Relaxed point defects in Na2AgIn2 (R-3m)

Each is one defect in a periodic cell, named by the atoms that it adds and removes. Nearby atoms may have rearranged, and its site needn't be the most stable one. Unless it was free, the lattice is the bulk crystal's, which may come from another functional.

One Na vacancy (Ag12In24Na23), relaxed in r2SCAN:
59
Lattice="-9.7779 0 0 4.889 -8.4679 0 0 0 16.4752" pbc="T T T"
Ag -9.757 -0.012 0.012
In -4.869 -5.566 0.87
In -7.236 -1.468 0.87
In -2.503 -1.468 0.87
In 0.019 -5.656 1.048
Na -4.87 -2.834 2.457
Na -3.061 -7.436 2.585
Na 3.107 -7.439 2.587
Na 0.02 -2.099 2.585
Na 0.021 -8.292 3.01
Na -2.264 -4.338 3.009
Na 2.303 -4.34 3.01
In -4.869 -5.586 4.542
In -7.252 -1.458 4.542
In -2.486 -1.459 4.542
In 0.019 -5.656 4.615
Ag -2.38 -7.042 5.561
Ag 2.418 -7.042 5.56
Ag 0.02 -2.885 5.561
Ag -4.869 -2.834 5.55
In -9.759 -0.011 5.928
In -7.304 -4.24 6.385
In -2.434 -4.24 6.386
In -4.869 -0.022 6.385
Na -4.869 -5.775 7.738
Na -7.417 -1.363 7.738
Na -2.322 -1.364 7.738
Na 0.02 -5.657 7.813
Na -4.87 -2.834 8.633
Na -2.415 -7.062 8.726
Na 2.454 -7.062 8.725
Na 0.02 -2.846 8.726
In -7.303 -4.239 10.081
In -2.437 -4.239 10.081
In -9.758 -0.011 10.132
In -4.869 -0.024 10.081
Ag -4.869 -5.655 10.971
Ag 0.019 -5.656 11.024
Ag -7.312 -1.424 10.971
Ag -2.426 -1.423 10.971
In -2.431 -7.071 11.914
In 2.469 -7.071 11.913
In -4.869 -2.834 11.884
In 0.02 -2.828 11.914
Na 0.019 -8.463 13.286
Na -2.41 -4.254 13.286
Na 2.449 -4.254 13.286
Na -9.759 -0.011 13.338
Na -4.87 -5.675 14.155
Na -7.33 -1.413 14.155
Na -2.409 -1.413 14.155
Na 0.021 -5.657 14.281
In -4.87 -2.834 15.544
In -2.428 -7.069 15.704
In 2.467 -7.07 15.707
In 0.019 -2.831 15.704
Ag -7.318 -4.247 16.403
Ag -2.422 -4.247 16.403
Ag -4.87 -0.007 16.403

One Ag vacancy (Ag11In24Na24), relaxed in r2SCAN:
59
Lattice="-9.7779 0 0 4.889 -8.4679 0 0 0 16.4752" pbc="T T T"
Ag -2.444 -4.234 0
Ag 2.444 -4.234 0
Ag -4.889 0 0
In -4.889 -5.669 0.848
In 0 -5.645 0.809
In -7.354 -1.4 0.848
In -2.424 -1.4 0.848
Na -4.889 -2.823 2.331
Na -2.362 -7.009 2.353
Na 2.362 -7.009 2.353
Na 0 -2.918 2.353
Na 0 0 2.764
Na -7.312 -4.222 3.196
Na -2.465 -4.222 3.196
Na -4.889 -0.024 3.196
In -4.889 -5.704 4.522
In -7.384 -1.382 4.522
In -2.394 -1.382 4.522
In 0 -5.645 4.603
Ag -2.423 -7.044 5.511
Ag 2.423 -7.044 5.511
Ag -4.889 -2.823 5.463
Ag 0 -2.847 5.511
In 0 0 6.21
In 0 -8.464 6.402
In -2.441 -4.236 6.402
In 2.441 -4.236 6.402
Na -4.889 -5.691 7.745
Na -7.373 -1.388 7.745
Na -2.405 -1.388 7.745
Na 0 -5.645 7.843
Na -4.889 -2.823 8.632
Na -2.484 -7.08 8.731
Na 2.484 -7.08 8.731
Na 0 -2.777 8.731
In -7.33 -4.232 10.073
In -2.448 -4.232 10.073
In -4.889 -0.004 10.073
In 0 0 10.265
Ag -4.889 -5.621 10.964
Ag 0 -5.645 11.012
Ag -7.312 -1.423 10.964
Ag -2.466 -1.423 10.964
In -4.889 -2.823 11.872
In -2.495 -7.086 11.953
In 2.495 -7.086 11.953
In 0 -2.764 11.953
Na 0 -8.444 13.279
Na -2.424 -4.246 13.279
Na 2.424 -4.246 13.279
Na 0 0 13.711
Na -4.889 -5.55 14.122
Na 0 -5.645 14.144
Na -7.251 -1.459 14.122
Na -2.527 -1.459 14.122
In -2.465 -7.068 15.627
In 2.465 -7.068 15.627
In 0 -2.799 15.627
In -4.889 -2.823 15.667

One In vacancy (Ag12In23Na24), relaxed in r2SCAN:
59
Lattice="-9.7779 0 0 4.889 -8.4679 0 0 0 16.4752" pbc="T T T"
In -4.889 -5.572 0.818
In -7.27 -1.448 0.818
In -2.508 -1.448 0.818
In 0 -5.645 1.053
Na -4.889 -2.823 2.355
Na -3.085 -7.426 2.582
Na 3.085 -7.426 2.582
Na 0 -2.083 2.582
Na 0 -8.36 2.965
Na -2.351 -4.288 2.965
Na 2.351 -4.288 2.965
In 0 -5.645 4.394
In -4.889 -5.588 4.6
In -7.284 -1.44 4.6
In -2.494 -1.44 4.6
Ag -4.889 -2.823 5.388
Ag -2.318 -6.983 5.47
Ag 2.318 -6.983 5.47
Ag 0 -2.969 5.47
Na 0 0 5.868
In -7.295 -4.212 6.277
In -2.483 -4.212 6.277
In -4.889 -0.045 6.277
Na 0 -5.645 7.554
Na -4.889 -5.737 7.756
Na -7.413 -1.365 7.756
Na -2.365 -1.365 7.756
Na -4.889 -2.823 8.511
Na -2.354 -7.004 8.629
Na 2.354 -7.004 8.629
Na 0 -2.928 8.629
In 0 0 9.937
In -7.307 -4.219 10.019
In -2.471 -4.219 10.019
In -4.889 -0.031 10.019
Ag -4.889 -5.659 10.937
Ag 0 -5.645 10.896
Ag -7.346 -1.404 10.937
Ag -2.432 -1.404 10.937
In -2.439 -7.053 11.811
In 2.439 -7.053 11.811
In -4.889 -2.823 11.816
In 0 -2.829 11.811
Na 0 -8.452 13.231
Na -2.431 -4.242 13.231
Na 2.431 -4.242 13.231
Na 0 0 13.171
Na -4.889 -5.694 14.113
Na -7.376 -1.387 14.113
Na -2.402 -1.387 14.113
Na 0 -5.645 14.259
In -4.889 -2.823 15.453
In -2.449 -7.059 15.691
In 2.449 -7.059 15.691
In 0 -2.817 15.691
Ag -7.33 -4.232 16.348
Ag -2.448 -4.232 16.348
Ag -4.889 -0.004 16.348
Ag 0 0 16.425
